Relaxed surfaces of Al2AuGa2Cu (P4mm)

Miller indices refer to the conventional cell with roughly a = 4.2 Å, c = 5.9 Å. A slab's termination, or an adsorbate's site, needn't be the most stable one. Unless it was free, the lattice is the bulk crystal's, which may come from another functional.

A (101) slab (10 Al, 5 Au, 5 Cu and 10 Ga atoms), relaxed in r2SCAN with the first 14 atoms held:
30
Lattice="4.1407 0 0 0 7.2579 0 0 0 29.6509" pbc="T T F"
Cu 2.07 2.579 11.431
Au 0 6.146 11.388
Al 0 3.703 12.211
Ga 2.07 0.257 12.339
Al 2.07 2.522 13.911
Ga 0 6.334 14.039
Cu 2.07 0.217 14.832
Au 0 3.784 14.788
Al 0 1.34 15.612
Ga 2.07 5.153 15.739
Al 2.07 0.159 17.312
Ga 0 3.972 17.44
Au 0 1.422 18.189
Cu 2.07 5.113 18.232
Ga 0 3.795 7.3
Al 2.07 7.242 7.25
Au 0 1.265 7.903
Cu 2.07 4.927 8.019
Al 0 6.081 8.774
Ga 2.07 2.603 8.908
Al 2.07 4.873 10.477
Ga 0 1.444 10.579
Al 0 6.243 19.061
Ga 2.07 2.784 19.199
Al 2.07 5.047 20.756
Ga 0 1.579 20.87
Au 0 6.304 21.647
Cu 2.07 2.742 21.67
Al 0 3.85 22.326
Ga 2.07 0.426 22.45

A (101) slab (20 Al, 10 Au, 10 Cu and 20 Ga atoms), relaxed in r2SCAN with the first 32 atoms held:
60
Lattice="7.2579 0 0 0 8.2813 0 0 0 31.2236" pbc="T T F"
Al 2.522 2.07 12.083
Al 2.522 6.211 12.083
Ga 6.334 0 12.211
Ga 6.334 4.141 12.211
Au 3.784 0 12.96
Cu 0.217 2.07 13.004
Au 3.784 4.141 12.96
Cu 0.217 6.211 13.004
Al 1.34 0 13.784
Al 1.34 4.141 13.784
Ga 5.153 2.07 13.911
Ga 5.153 6.211 13.911
Al 0.159 2.07 15.484
Al 0.159 6.211 15.484
Ga 3.972 0 15.612
Ga 3.972 4.141 15.612
Au 1.422 0 16.361
Cu 5.113 2.07 16.404
Au 1.422 4.141 16.361
Cu 5.113 6.211 16.404
Al 6.236 0 17.184
Al 6.236 4.141 17.184
Ga 2.791 2.07 17.312
Ga 2.791 6.211 17.312
Al 5.055 2.07 18.885
Al 5.055 6.211 18.885
Ga 1.61 0 19.012
Ga 1.61 4.141 19.012
Au 6.318 0 19.762
Cu 2.751 2.07 19.805
Au 6.318 4.141 19.762
Cu 2.751 6.211 19.805
Ga 0.195 6.211 7.743
Ga 1.429 0.036 8.815
Ga 1.429 4.104 8.815
Al 4.856 6.211 8.84
Al 4.85 2.07 8.948
Au 6.132 0.002 9.547
Au 6.132 4.139 9.547
Cu 2.527 2.07 9.576
Cu 2.516 6.211 9.569
Al 3.66 4.156 10.347
Al 3.66 8.266 10.347
Ga 0.236 2.07 10.485
Ga 0.238 6.211 10.598
Al 3.883 4.144 20.567
Al 3.883 8.278 20.567
Ga 0.425 6.211 20.696
Ga 0.387 2.07 20.768
Al 2.707 2.07 22.307
Al 2.759 6.211 22.295
Ga 6.486 4.173 22.486
Ga 6.486 8.249 22.486
Au 3.991 0.013 23.119
Au 3.991 4.128 23.119
Cu 0.422 6.211 23.14
Cu 0.443 2.07 23.234
Al 1.54 4.154 23.816
Al 1.54 8.268 23.816
Ga 5.364 2.07 23.976

A (100) slab (16 Al, 8 Au, 8 Cu and 16 Ga atoms), relaxed in r2SCAN:
48
Lattice="4.1407 0 0 0 11.9218 0 0 0 30.7826" pbc="T T F"
Ga 0 9.17 7.289
Cu 2.07 10.543 7.255
Al 0 11.854 7.273
Ga 2.07 3.251 9.087
Au 0 7.336 9.143
Al 2.07 0.12 9.173
Au 0 1.662 9.161
Al 2.07 5.875 9.211
Ga 2.07 9.016 9.174
Al 0 0.025 11.209
Ga 0 9.149 11.202
Cu 2.07 10.561 11.208
Ga 0 3.2 11.267
Cu 2.07 4.555 11.332
Al 0 5.918 11.258
Au 0 1.506 13.327
Ga 2.07 3.163 13.349
Al 2.07 5.97 13.34
Au 0 7.508 13.295
Ga 2.07 9.168 13.29
Al 2.07 11.905 13.301
Al 0 0 15.408
Ga 0 3.183 15.396
Cu 2.07 4.584 15.401
Al 0 5.961 15.375
Ga 0 9.144 15.387
Cu 2.07 10.545 15.381
Al 2.07 0.009 17.442
Ga 2.07 9.124 17.434
Au 0 1.548 17.488
Ga 2.07 3.207 17.492
Al 2.07 5.944 17.481
Au 0 7.467 17.456
Ga 0 9.161 19.516
Cu 2.07 10.516 19.451
Al 0 11.879 19.525
Ga 0 3.188 19.581
Cu 2.07 4.601 19.575
Al 0 5.986 19.574
Au 0 1.375 21.64
Ga 2.07 3.055 21.608
Al 2.07 6.081 21.61
Au 0 7.623 21.621
Al 2.07 11.836 21.572
Ga 2.07 9.212 21.696
Ga 0 3.209 23.494
Cu 2.07 4.582 23.528
Al 0 5.894 23.51

A (001) slab (6 Al, 3 Au, 3 Cu and 6 Ga atoms), relaxed in r2SCAN with the first 9 atoms held:
18
Lattice="4.1407 0 0 0 4.1407 0 0 0 30.4358" pbc="T T F"
Au 0 0 11.404
Ga 2.07 0 13.071
Ga 0 2.07 13.071
Cu 2.07 2.07 14.46
Al 2.07 0 15.828
Al 0 2.07 15.828
Au 0 0 17.365
Ga 2.07 0 19.032
Ga 0 2.07 19.032
Ga 2.07 0 7.005
Ga 0 2.07 7.005
Cu 2.07 2.07 8.445
Al 2.07 0 9.814
Al 0 2.07 9.814
Cu 2.07 2.07 20.438
Al 2.07 0 21.806
Al 0 2.07 21.806
Au 0 0 23.213

A (201) slab (12 Al, 6 Au, 6 Cu and 12 Ga atoms), relaxed in r2SCAN with the first 14 atoms held:
36
Lattice="4.1407 0 0 0 12.6204 0 0 0 25.9544" pbc="T T F"
Ga 0 0.975 11.021
Ga 2.07 7.286 11.021
Cu 2.07 2.288 11.477
Al 0 3.58 11.926
Al 2.07 9.89 11.926
Au 0 11.342 12.43
Ga 2.07 0.296 12.977
Ga 0 6.606 12.977
Cu 2.07 7.919 13.433
Al 2.07 2.9 13.882
Al 0 9.21 13.882
Au 0 4.352 14.386
Ga 2.07 5.927 14.933
Ga 0 12.237 14.933
Ga 0 2.523 7.378
Cu 2.07 3.851 7.637
Al 0 5.246 8.017
Al 2.07 11.335 8.317
Au 0 0.104 8.526
Ga 0 7.886 8.871
Ga 2.07 1.69 8.987
Cu 2.07 9.189 9.488
Al 0 10.46 9.917
Al 2.07 4.294 9.994
Au 0 5.71 10.557
Cu 2.07 0.927 15.332
Al 0 2.184 15.812
Al 2.07 8.573 15.878
Au 0 10.043 16.356
Ga 0 5.236 16.942
Ga 2.07 11.531 16.984
Cu 2.07 6.555 17.34
Al 0 7.825 17.633
Al 2.07 1.411 17.768
Au 0 2.845 18.239
Ga 2.07 4.422 18.578
